Relaxed surfaces of TaSe2 (P63mc)

Miller indices refer to the conventional cell with roughly a = 3.5 Å, c = 26.9 Å. A slab's termination, or an adsorbate's site, needn't be the most stable one. Unless it was free, the lattice is the bulk crystal's, which may come from another functional.

A (0001) slab (8 Se and 4 Ta atoms), relaxed in RPBE with the first 8 atoms held:
12
Lattice="3.4424 0 0 -1.7212 2.9812 0 0 0 37.2579" pbc="T T F"
Se 0 0 10.812
Se 0 1.987 13.762
Ta 1.721 0.994 15.442
Se 0 1.987 17.125
Se 0 0 20.132
Ta 0 1.987 21.817
Se 0 0 23.495
Se 1.721 0.994 26.444
Se 0 0 7.41
Ta 1.721 0.994 9.117
Ta 0 1.987 28.14
Se 1.721 0.994 29.846

A (0001) slab (8 Se and 4 Ta atoms), relaxed in RPBE with the first 9 atoms held:
12
Lattice="3.4424 0 0 -1.7212 2.9812 0 0 0 37.2579" pbc="T T F"
Se 0 0 6.16
Ta 1.721 0.994 7.867
Se 0 0 9.562
Se 0 1.987 12.512
Ta 1.721 0.994 14.192
Se 0 1.987 15.875
Se 0 0 18.882
Ta 0 1.987 20.567
Se 0 0 22.245
Se 1.721 0.994 27.333
Ta 0 1.987 29.03
Se 1.721 0.994 30.728

A (0001) slab with H added as an adsorbate (1 H, 24 Se and 12 Ta atoms), relaxed in RPBE with the first 27 atoms held:
37
Lattice="0 5.9625 0 -5.1636 2.9812 0 0 0 37.2579" pbc="T T F"
Se 0 0 6.16
Se -1.721 2.981 6.16
Se -3.442 5.962 6.16
Ta -1.721 0.994 7.867
Ta -3.442 3.975 7.867
Ta 0 3.975 7.867
Se 0 0 9.562
Se -1.721 2.981 9.562
Se -3.442 5.962 9.562
Se -3.442 1.987 12.512
Se 0 1.987 12.512
Se -1.721 4.969 12.512
Ta -1.721 0.994 14.192
Ta -3.442 3.975 14.192
Ta 0 3.975 14.192
Se -3.442 1.987 15.875
Se 0 1.987 15.875
Se -1.721 4.969 15.875
Se 0 0 18.882
Se -1.721 2.981 18.882
Se -3.442 5.962 18.882
Ta -3.442 1.987 20.567
Ta 0 1.987 20.567
Ta -1.721 4.969 20.567
Se 0 0 22.245
Se -1.721 2.981 22.245
Se -3.442 5.962 22.245
Se -1.441 1.593 27.329
Se -3.202 4.574 27.329
Se -4.903 7.553 27.334
Ta -3.156 2.567 29.014
Ta -1.487 5.549 29.014
Ta -4.903 5.594 29.052
Se -1.503 1.564 30.74
Se -3.139 4.545 30.74
Se -4.903 7.698 30.78
H -4.901 5.933 30.893

A (0001) slab with H added as an adsorbate (1 H, 24 Se and 12 Ta atoms), relaxed in RPBE with the first 27 atoms held:
37
Lattice="0 5.9625 0 -5.1636 2.9812 0 0 0 37.2579" pbc="T T F"
Se 0 0 6.16
Se -1.721 2.981 6.16
Se -3.442 5.962 6.16
Ta -1.721 0.994 7.867
Ta -3.442 3.975 7.867
Ta 0 3.975 7.867
Se 0 0 9.562
Se -1.721 2.981 9.562
Se -3.442 5.962 9.562
Se -3.442 1.987 12.512
Se 0 1.987 12.512
Se -1.721 4.969 12.512
Ta -1.721 0.994 14.192
Ta -3.442 3.975 14.192
Ta 0 3.975 14.192
Se -3.442 1.987 15.875
Se 0 1.987 15.875
Se -1.721 4.969 15.875
Se 0 0 18.882
Se -1.721 2.981 18.882
Se -3.442 5.962 18.882
Ta -3.442 1.987 20.567
Ta 0 1.987 20.567
Ta -1.721 4.969 20.567
Se 0 0 22.245
Se -1.721 2.981 22.245
Se -3.442 5.962 22.245
Se -1.992 1.161 27.351
Se -3.738 4.146 27.351
Se -0.28 4.126 27.351
Ta -3.718 2.153 29.034
Ta -2.002 5.124 29.034
Ta -0.289 2.155 29.085
Se -3.66 4.1 30.765
Se -0.283 4.228 30.768
Se -2.082 7.075 30.768
H -0.332 2.179 30.904

A (0001) slab with H added as an adsorbate (1 H, 24 Se and 12 Ta atoms), relaxed in RPBE with the first 27 atoms held:
37
Lattice="0 5.9625 0 -5.1636 2.9812 0 0 0 37.2579" pbc="T T F"
Se 0 0 6.16
Se -1.721 2.981 6.16
Se -3.442 5.962 6.16
Ta -1.721 0.994 7.867
Ta -3.442 3.975 7.867
Ta 0 3.975 7.867
Se 0 0 9.562
Se -1.721 2.981 9.562
Se -3.442 5.962 9.562
Se -3.442 1.987 12.512
Se 0 1.987 12.512
Se -1.721 4.969 12.512
Ta -1.721 0.994 14.192
Ta -3.442 3.975 14.192
Ta 0 3.975 14.192
Se -3.442 1.987 15.875
Se 0 1.987 15.875
Se -1.721 4.969 15.875
Se 0 0 18.882
Se -1.721 2.981 18.882
Se -3.442 5.962 18.882
Ta -3.442 1.987 20.567
Ta 0 1.987 20.567
Ta -1.721 4.969 20.567
Se 0 0 22.245
Se -1.721 2.981 22.245
Se -3.442 5.962 22.245
Se -1.761 1.017 27.427
Se 0 3.929 27.427
Se -3.402 3.998 27.427
H 0 0 29.142
Ta 0 1.928 29.145
Ta -3.494 2.017 29.145
Ta -1.669 4.999 29.145
Se -1.759 1.015 30.862
Se 0 3.932 30.862
Se -3.405 3.997 30.862

A (0001) slab (24 Se and 12 Ta atoms), relaxed in RPBE with the first 27 atoms held:
36
Lattice="0 5.9625 0 -5.1636 2.9812 0 0 0 37.2579" pbc="T T F"
Se 0 0 6.16
Se -1.721 2.981 6.16
Se -3.442 5.962 6.16
Ta -1.721 0.994 7.867
Ta -3.442 3.975 7.867
Ta 0 3.975 7.867
Se 0 0 9.562
Se -1.721 2.981 9.562
Se -3.442 5.962 9.562
Se -3.442 1.987 12.512
Se 0 1.987 12.512
Se -1.721 4.969 12.512
Ta -1.721 0.994 14.192
Ta -3.442 3.975 14.192
Ta 0 3.975 14.192
Se -3.442 1.987 15.875
Se 0 1.987 15.875
Se -1.721 4.969 15.875
Se 0 0 18.882
Se -1.721 2.981 18.882
Se -3.442 5.962 18.882
Ta -3.442 1.987 20.567
Ta 0 1.987 20.567
Ta -1.721 4.969 20.567
Se 0 0 22.245
Se -1.721 2.981 22.245
Se -3.442 5.962 22.245
Se -1.543 1.858 27.362
Se -3.27 4.839 27.362
Se -4.988 7.826 27.362
Ta -3.256 2.847 29.059
Ta -4.988 5.847 29.058
Ta -1.556 5.829 29.059
Se -1.542 1.858 30.756
Se -3.27 4.839 30.756
Se -4.988 7.826 30.756

A (0001) slab with N added as an adsorbate (1 N, 24 Se and 12 Ta atoms), relaxed in RPBE with the first 27 atoms held:
37
Lattice="0 5.9625 0 -5.1636 2.9812 0 0 0 37.2579" pbc="T T F"
Se -1.721 0.994 6.162
Se -3.442 3.975 6.162
Se 0 3.975 6.162
Ta -3.442 1.987 7.868
Ta 0 1.987 7.868
Ta -1.721 4.969 7.868
Se -1.721 0.994 9.564
Se -3.442 3.975 9.564
Se 0 3.975 9.564
Se 0 0 12.513
Se -1.721 2.981 12.513
Se -3.442 5.962 12.513
Ta -3.442 1.987 14.191
Ta 0 1.987 14.191
Ta -1.721 4.969 14.191
Se 0 0 15.875
Se -1.721 2.981 15.875
Se -3.442 5.962 15.875
Se -3.442 1.987 18.882
Se 0 1.987 18.882
Se -1.721 4.969 18.882
Ta -1.721 0.994 20.566
Ta -3.442 3.975 20.566
Ta 0 3.975 20.566
Se -3.442 1.987 22.246
Se 0 1.987 22.246
Se -1.721 4.969 22.246
Se -5.117 2.99 27.48
Se -1.69 3.017 27.48
Se -3.427 5.972 27.479
Ta -1.691 1.011 29.139
Ta -3.411 3.994 29.188
Ta -5.132 6.974 29.188
Se -5.037 2.942 30.977
Se -1.691 3.111 30.977
Se -3.506 5.926 30.98
N -1.693 1.01 31.246

A (0001) slab with N added as an adsorbate (1 N, 24 Se and 12 Ta atoms), relaxed in RPBE with the first 27 atoms held:
37
Lattice="0 5.9625 0 -5.1636 2.9812 0 0 0 37.2579" pbc="T T F"
Se 0 0 6.16
Se -1.721 2.981 6.16
Se -3.442 5.962 6.16
Ta -1.721 0.994 7.867
Ta -3.442 3.975 7.867
Ta 0 3.975 7.867
Se 0 0 9.562
Se -1.721 2.981 9.562
Se -3.442 5.962 9.562
Se -3.442 1.987 12.512
Se 0 1.987 12.512
Se -1.721 4.969 12.512
Ta -1.721 0.994 14.192
Ta -3.442 3.975 14.192
Ta 0 3.975 14.192
Se -3.442 1.987 15.875
Se 0 1.987 15.875
Se -1.721 4.969 15.875
Se 0 0 18.882
Se -1.721 2.981 18.882
Se -3.442 5.962 18.882
Ta -3.442 1.987 20.567
Ta 0 1.987 20.567
Ta -1.721 4.969 20.567
Se 0 0 22.245
Se -1.721 2.981 22.245
Se -3.442 5.962 22.245
Se -1.806 1.043 27.407
Se 0 3.877 27.407
Se -3.357 4.024 27.407
N 0 0 29.17
Ta -3.384 1.954 29.193
Ta 0 2.055 29.193
Ta -1.779 4.935 29.193
Se -1.798 1.038 30.982
Se 0 3.887 30.982
Se -3.366 4.019 30.982
